Relaxed structures from a DFT study of a regular Zn-O bond near the interface of amorphous Al2O3 on amorphous InGa3Zn2O8

They can include metastable forms and reference structures, such as a clean host or a free molecule. Learned potentials proposed many of the starting structures, and made any amorphous part.

A reaction's end (Al52Ga30H2In10O159Zn20), relaxed in HSE06:
273
Lattice="11 0 0 0 11 0 0 0 25.3497" pbc="T T T"
O 8.024 9.279 0.145
Ga 8.345 3.91 0.162
O 0.32 9.847 0.263
In 2.533 3.852 0.354
O 5.517 7.043 0.561
Zn 3.53 0.757 0.654
Ga 5.527 5.173 0.948
Ga 3.45 7.202 0.947
Ga 9.627 9.038 0.887
Zn 8.123 0.905 1.054
O 5.77 3.186 1.187
O 3.653 5.359 1.2
O 8.942 5.362 1.218
In 10.964 6.156 1.233
O 1.539 7.658 1.162
O 5.706 9.447 1.202
H 4.724 9.514 1.227
H 5.988 10.393 1.271
O 8.966 2.734 1.541
O 0.332 0.959 1.716
O 2.927 2.314 1.703
Zn 10.977 2.842 1.65
O 3.299 10.173 1.774
Zn 1.474 9.584 1.864
O 6.545 0.54 2.205
O 9.061 10.528 2.163
O 9.895 7.764 2.319
O 0.609 4.466 2.412
Ga 6.058 2.21 2.672
O 3.924 7.796 2.715
O 5.986 5.523 2.783
Zn 8.303 6.38 2.791
Ga 10.371 0.344 3.186
Zn 8.789 3.674 3.235
O 7.278 7.958 3.164
Ga 5.609 7.31 3.312
In 7.316 9.98 3.427
Ga 2.823 2.044 3.492
Ga 3.821 9.904 3.514
O 0.431 9.797 3.592
O 4.651 2.567 3.885
Zn 4.762 4.629 3.932
O 0.967 6.732 3.91
O 7.325 2.561 3.958
Ga 10.708 8.055 3.965
Ga 1.235 4.83 4.108
O 2.848 0.381 4.173
O 10.029 1.827 4.276
O 8.751 5.218 4.312
Zn 2.822 7.138 4.284
O 5.436 9.766 4.349
O 1.748 2.971 4.601
O 3.087 5.214 4.689
O 8.623 10.68 4.938
O 2.977 8.926 5.014
O 5.117 7.221 5.137
Ga 8.3 1.529 5.191
Zn 1.602 10.324 5.156
Ga 5.464 2.488 5.604
O 5.896 4.288 5.639
O 10.02 8.024 5.634
Zn 10.703 2.903 5.89
O 0.513 4.702 5.854
Ga 4.644 8.851 5.971
O 6.627 1.166 6.078
In 7.82 4.957 6.194
Zn 4.801 5.891 6.448
O 8.759 2.836 6.507
In 2.425 3.887 6.55
Zn 10.735 6.345 6.613
In 9.1 9.577 6.704
O 0.559 10.298 6.712
O 4.033 2.466 6.762
O 4.537 10.448 6.966
O 7.069 9.184 7.202
Ga 6.304 10.838 7.367
O 0.96 2.476 7.47
O 9.171 5.715 7.473
O 1.32 7.073 7.491
O 6.305 6.025 7.675
Zn 1.476 0.596 7.805
O 3.615 5.108 7.756
O 4.221 8.054 7.774
Ga 0.839 8.757 7.805
O 8.848 0.25 8.104
Ga 4.437 1.938 8.47
In 8.052 2.219 8.508
O 10.094 8.837 8.476
Ga 3.862 9.795 8.649
O 6.125 1.184 8.683
Zn 2.86 6.706 8.733
In 6.171 7.836 8.789
O 3.16 0.732 8.886
O 2.036 9.542 8.903
Ga 5.448 4.846 8.967
O 7.119 3.992 9.064
Ga 0.373 2.748 9.241
Zn 8.769 5.135 9.251
O 9.654 3.225 9.55
O 5.483 9.721 9.608
O 0.262 0.873 9.703
O 4.482 3.313 9.671
Ga 9.592 10.952 9.812
O 1.601 3.964 9.87
Ga 9.488 7.919 9.941
O 4.85 6.311 9.983
O 7.769 7.327 9.985
Zn 1.948 0.056 10.382
O 10.049 6.241 10.38
Zn 6.298 0.255 10.564
O 8.219 1.03 10.573
O 2.079 6.918 10.646
Ga 3.075 3.355 10.854
O 9.791 9.484 11
In 0.709 5.405 11.222
O 2.993 9.788 11.34
O 2.444 1.746 11.519
In 9.167 2.605 11.707
Zn 7.846 6.317 11.762
Ga 4.448 6.366 11.791
Ga 2.2 8.277 11.918
O 5.333 1.012 12.075
O 10.977 3.562 12.084
O 8.187 4.452 12.148
O 3.574 4.666 12.061
O 6.085 6.913 12.43
Zn 3.707 0.118 12.553
O 10.312 1.054 12.823
Ga 1.092 1.513 12.819
Ga 9.863 9.109 12.863
O 3.503 7.47 12.996
O 8.506 7.852 12.971
O 0.631 8.328 13.006
O 0.665 5.653 13.317
Ga 6.207 1.841 13.427
O 2.003 0.041 13.527
O 8.049 2.093 13.62
Ga 6.752 8.24 13.568
O 6.011 3.65 13.698
Zn 4.142 4.13 13.79
Al 7.833 4.09 13.84
O 6.571 10.033 13.801
Al 0.158 4.065 13.86
O 1.381 2.791 14.04
Al 0.723 7.07 14.298
O 9.719 10.023 14.451
Ga 9.455 0.939 14.59
O 9.537 4.019 14.602
O 7.513 5.608 14.801
Al 3.77 7.508 14.847
O 4.226 5.708 15.026
O 5.535 1.351 15.13
O 5.796 7.611 15.115
O 3.428 9.306 15.115
Al 2.064 10.472 15.171
O 2.118 6.818 15.285
O 10.35 7.285 15.344
Al 6.495 10.832 15.341
O 3.332 3.434 15.518
Al 5.898 5.794 15.642
Al 8.79 6.493 15.746
Al 1.511 2.52 15.818
O 8.084 0.378 15.923
O 10.572 1.914 15.873
O 0.858 4.301 15.861
Al 2.561 5.134 15.856
O 2.335 0.97 16.046
Al 9.984 8.999 15.958
O 0.716 9.657 16.032
O 8.303 8.217 16.104
Al 4.833 2.697 16.176
Al 9.848 3.558 16.385
O 5.863 4.127 16.491
O 5.786 9.79 16.541
Al 6.645 8.213 16.768
Al 4.124 9.351 16.776
O 9.047 5.179 16.938
O 8.159 2.868 16.973
O 4.097 7.633 17.015
O 6.753 6.37 17.186
Al 7.382 4.42 17.373
Al 8.035 1.203 17.497
O 2.646 5.298 17.6
O 2.938 10.208 17.62
O 4.404 1.938 17.665
O 1.634 2.579 17.765
Al 1.201 9.633 17.764
Al 2.773 1.036 17.91
Al 2.917 6.969 18.134
O 10.27 9.129 18.088
O 10.421 3.484 18.191
O 1.474 7.968 18.228
Al 1.269 4.344 18.334
O 6.631 0.59 18.362
O 9.469 0.837 18.464
Al 0.023 1.817 18.524
O 6.938 8.517 18.498
O 0.983 0.224 18.575
O 0.209 5.744 18.58
Al 9.559 5.067 18.955
Al 7.338 6.816 18.954
Al 10.835 7.446 18.95
O 7.605 4.782 19.092
O 9.086 6.867 19.089
Al 5.24 1.52 19.205
Al 9.568 10.278 19.326
Al 6.464 9.99 19.495
O 4.747 9.354 19.562
O 3.481 0.938 19.66
O 3.527 6.79 19.76
O 6.075 2.88 20.126
O 1.956 4.256 20.059
O 6.023 6.414 20.08
O 0.565 1.907 20.242
O 8.097 10.16 20.229
Al 1.083 0.163 20.466
Al 6.22 4.677 20.527
O 5.775 0.434 20.637
Al 4.963 7.828 20.555
O 2.186 9.754 20.582
O 9.882 4.702 20.678
O 0.282 7.505 20.665
Al 3.869 10.465 20.658
Al 3.024 5.488 20.814
O 10.552 10.313 20.755
Al 1.386 3.048 21.235
O 4.435 4.54 21.331
O 6.371 8.688 21.35
Al 6.669 1.79 21.472
Al 0.119 5.855 21.538
Al 1.827 8.156 21.505
O 3.693 8.225 21.839
O 1.891 6.261 21.92
Al 7.724 9.585 21.869
O 8.339 2.339 21.983
O 7.256 4.874 22.032
Al 8.944 4.242 22.142
O 2.753 2.442 22.249
O 1.076 0.404 22.27
O 0.521 4.007 22.398
O 3.99 10.932 22.472
Al 4.219 3.361 22.626
Al 10.724 10.147 22.566
O 9.825 6.065 22.743
O 9.194 9.045 22.7
O 7.191 0.1 22.83
O 5.699 2.418 22.831
Al 2.559 0.811 23.017
O 0.929 8.824 23.02
O 5.032 6.333 23.252
Al 8.507 1.31 23.439
Al 6.62 5.786 23.441
Al 4.305 7.871 23.43
Al 5.455 10.807 23.509
Al 9.259 7.476 23.581
O 10.022 0.461 23.889
O 9.342 3.816 23.932
O 5.505 9.102 23.974
Al 0.097 3.955 24.059
O 7.588 7.128 24.053
O 4.11 3.467 24.393
O 2.986 7.972 24.616
O 2.145 0.548 24.675
Al 5.763 2.568 24.741
Al 1.148 8.331 24.741
O 7.598 1.969 24.825
O 6.676 4.562 24.799
O 5.133 0.857 24.899
O 0.978 5.117 25.032
O 10.392 7.626 24.963
O 0.56 2.572 25.062
Al 0.439 0.712 25.196
Al 6.599 8.305 25.183

A reaction's end (Al52Ga30H2In10O159Zn20), relaxed in HSE06:
273
Lattice="11 0 0 0 11 0 0 0 25.3497" pbc="T T T"
O 8.076 9.214 0.019
Ga 8.338 4.005 0.15
O 0.379 9.845 0.241
In 2.525 3.819 0.331
O 5.357 6.895 0.348
H 7.659 9.897 0.553
Zn 3.588 0.726 0.671
Ga 9.75 9.039 0.886
Ga 5.457 5.122 0.963
Ga 3.419 7.161 0.966
Zn 8.077 1.125 1.168
O 5.744 3.203 1.188
O 8.887 5.471 1.187
O 1.511 7.655 1.174
O 3.582 5.301 1.294
In 10.939 6.156 1.272
H 5.305 9.507 1.385
O 8.972 2.845 1.534
O 6.13 9.023 1.525
Zn 10.997 2.834 1.647
O 0.257 0.949 1.69
O 2.89 2.29 1.7
O 3.348 10.157 1.769
Zn 1.523 9.59 1.859
O 9.006 10.52 2.017
O 6.521 0.594 2.234
O 9.87 7.799 2.316
O 0.504 4.465 2.461
Ga 6.005 2.242 2.697
O 5.99 5.623 2.748
O 3.914 7.755 2.707
Zn 8.233 6.335 2.84
Ga 10.28 0.318 3.159
Zn 8.866 3.648 3.295
In 7.246 9.933 3.317
Ga 5.633 7.439 3.354
Ga 2.795 2.074 3.497
Ga 3.798 9.927 3.514
O 7.383 7.882 3.584
O 0.39 9.815 3.553
O 4.606 2.642 3.889
Zn 4.75 4.729 3.906
O 0.941 6.741 3.903
O 7.291 2.633 3.96
Ga 10.684 8.066 3.966
Ga 1.196 4.84 4.126
O 2.842 0.408 4.174
O 9.977 1.864 4.2
O 8.81 5.206 4.339
Zn 2.817 7.131 4.265
O 5.399 9.695 4.339
O 1.684 2.959 4.61
O 3.045 5.191 4.691
O 8.63 10.703 4.812
O 2.907 8.945 4.991
Ga 8.259 1.538 5.143
O 4.976 7.211 5.143
Zn 1.555 10.362 5.121
Ga 5.458 2.544 5.586
O 5.891 4.34 5.624
O 10.065 8.068 5.664
Zn 10.701 2.895 5.869
O 0.498 4.714 5.879
O 6.59 1.169 6.02
Ga 4.55 8.845 5.979
In 7.824 4.973 6.182
O 8.747 2.837 6.469
Zn 4.792 5.889 6.47
In 2.414 3.9 6.55
Zn 10.725 6.356 6.62
In 9.073 9.621 6.64
O 0.53 10.343 6.688
O 4.042 2.499 6.765
O 4.497 10.454 6.958
O 7.068 9.219 7.202
Ga 6.266 10.854 7.313
O 0.958 2.478 7.461
O 9.149 5.753 7.474
O 1.273 7.11 7.533
O 6.295 6.05 7.686
Zn 1.494 0.604 7.8
O 3.594 5.123 7.771
O 4.187 8.075 7.797
Ga 0.798 8.805 7.782
O 8.864 0.292 8.027
Ga 4.447 1.963 8.47
In 8.056 2.222 8.47
O 10.06 8.947 8.506
O 6.128 1.187 8.648
Zn 2.842 6.732 8.721
Ga 3.845 9.822 8.664
In 6.165 7.86 8.789
O 3.172 0.765 8.909
O 2.006 9.607 8.868
O 7.118 3.993 9.045
Ga 5.454 4.865 8.976
Ga 0.369 2.754 9.23
Zn 8.766 5.134 9.239
O 9.645 3.231 9.521
O 5.463 9.728 9.619
O 0.256 0.884 9.695
O 4.498 3.329 9.682
Ga 9.614 10.902 9.723
O 1.611 3.969 9.85
Ga 9.48 7.938 9.939
O 4.861 6.324 9.993
O 7.762 7.353 9.993
Zn 1.929 0.087 10.389
O 10.046 6.255 10.354
Zn 6.314 0.253 10.54
O 8.238 0.99 10.524
O 2.077 6.943 10.636
Ga 3.08 3.371 10.85
O 9.809 9.488 11.009
In 0.718 5.429 11.172
O 2.971 9.805 11.333
O 2.452 1.773 11.548
In 9.151 2.56 11.666
Zn 7.863 6.311 11.758
Ga 4.468 6.365 11.797
Ga 2.207 8.284 11.924
O 10.975 3.544 11.986
O 5.349 1.01 12.061
O 8.229 4.443 12.146
O 3.569 4.677 12.067
O 6.105 6.895 12.441
Zn 3.717 0.129 12.535
O 10.334 1.095 12.852
Ga 1.118 1.542 12.86
Ga 9.877 9.102 12.861
O 3.517 7.473 12.989
O 8.523 7.843 12.97
O 0.649 8.319 13.019
O 0.616 5.642 13.288
Ga 6.209 1.845 13.418
O 2.025 0.07 13.543
O 8.053 2.091 13.605
Ga 6.771 8.235 13.565
O 6.02 3.656 13.676
Al 0.073 4.043 13.704
Zn 4.15 4.135 13.794
Al 7.846 4.078 13.833
O 6.586 10.029 13.794
O 1.321 2.863 14.086
Al 0.723 7.043 14.295
O 9.747 10.021 14.447
Ga 9.474 0.938 14.599
O 9.564 4.002 14.605
O 7.535 5.596 14.794
Al 3.774 7.49 14.84
O 4.249 5.702 15.035
O 5.546 1.353 15.125
O 5.809 7.607 15.107
O 3.415 9.289 15.106
Al 2.064 10.472 15.18
O 2.126 6.769 15.263
Al 6.511 10.835 15.33
O 10.362 7.273 15.352
O 3.343 3.427 15.519
Al 5.923 5.786 15.636
Al 8.795 6.49 15.759
O 8.103 0.371 15.914
O 10.585 1.897 15.898
Al 1.498 2.514 15.864
Al 2.6 5.122 15.905
Al 10.001 8.991 15.955
O 0.728 9.653 16.049
O 2.345 0.966 16.057
O 0.909 4.276 16.129
O 8.314 8.222 16.091
Al 4.841 2.688 16.187
Al 9.887 3.554 16.405
O 5.882 4.117 16.485
O 5.789 9.794 16.524
Al 4.128 9.348 16.749
Al 6.648 8.213 16.75
O 9.062 5.163 16.931
O 8.177 2.853 16.961
O 4.124 7.638 17.021
O 6.78 6.371 17.17
Al 7.403 4.4 17.368
Al 8.066 1.194 17.49
O 2.73 5.312 17.644
O 2.963 10.195 17.635
O 4.415 1.932 17.68
O 1.649 2.526 17.822
Al 1.218 9.617 17.786
Al 2.788 1.018 17.94
O 10.29 9.107 18.103
O 10.405 3.451 18.223
Al 1.266 4.344 18.234
Al 2.974 6.982 18.18
O 1.505 7.951 18.233
O 6.643 0.585 18.334
O 9.469 0.803 18.49
O 6.954 8.529 18.471
O 0.992 0.198 18.604
Al 0.031 1.799 18.564
O 0.208 5.733 18.555
Al 7.354 6.826 18.937
Al 10.855 7.425 18.945
Al 9.571 5.053 18.96
O 7.617 4.776 19.082
O 9.098 6.859 19.087
Al 5.254 1.516 19.223
Al 9.564 10.235 19.346
Al 6.485 10.037 19.42
O 3.53 0.888 19.68
O 4.833 9.325 19.663
O 3.551 6.819 19.821
O 1.932 4.263 20.038
O 6.097 2.892 20.106
O 6.056 6.425 20.074
O 8.081 10.06 20.236
O 0.561 1.877 20.283
Al 1.073 0.137 20.492
Al 6.235 4.686 20.509
O 5.867 0.451 20.637
O 2.173 9.726 20.566
O 9.892 4.69 20.683
O 0.299 7.478 20.66
Al 5.017 7.801 20.691
Al 3.859 10.399 20.695
Al 3.023 5.47 20.797
O 10.534 10.305 20.782
Al 1.39 3.056 21.221
O 4.437 4.512 21.291
Al 6.688 1.826 21.462
Al 0.143 5.833 21.533
Al 1.838 8.134 21.511
O 6.366 8.589 21.601
O 1.913 6.247 21.928
O 3.677 8.303 21.89
Al 7.715 9.562 21.901
O 8.356 2.323 22.001
O 7.272 4.866 22.018
Al 8.955 4.231 22.142
O 2.753 2.434 22.239
O 1.101 0.353 22.297
O 0.536 4.008 22.404
O 4.022 10.937 22.48
Al 4.22 3.356 22.602
Al 10.727 10.121 22.586
O 9.847 6.052 22.743
O 9.196 9.024 22.724
O 5.713 2.441 22.816
O 7.208 0.058 22.896
Al 2.581 0.809 23.026
O 5.07 6.391 23.047
O 0.918 8.786 23.019
Al 6.605 5.778 23.411
Al 8.505 1.292 23.462
Al 4.304 7.872 23.464
Al 5.467 10.789 23.546
Al 9.263 7.447 23.569
O 10.029 0.445 23.902
O 9.345 3.838 23.938
Al 0.096 3.976 24.062
O 7.597 7.083 24.113
O 5.444 9.12 24.163
O 4.115 3.514 24.369
O 2.951 7.886 24.61
O 2.173 0.577 24.69
Al 5.781 2.599 24.718
Al 1.16 8.293 24.73
O 7.604 1.989 24.829
O 6.649 4.541 24.764
O 5.143 0.896 24.883
O 10.369 7.645 24.968
O 0.573 2.584 25.052
O 0.957 5.127 25.064
Al 0.455 0.721 25.185
Al 6.533 8.156 25.224
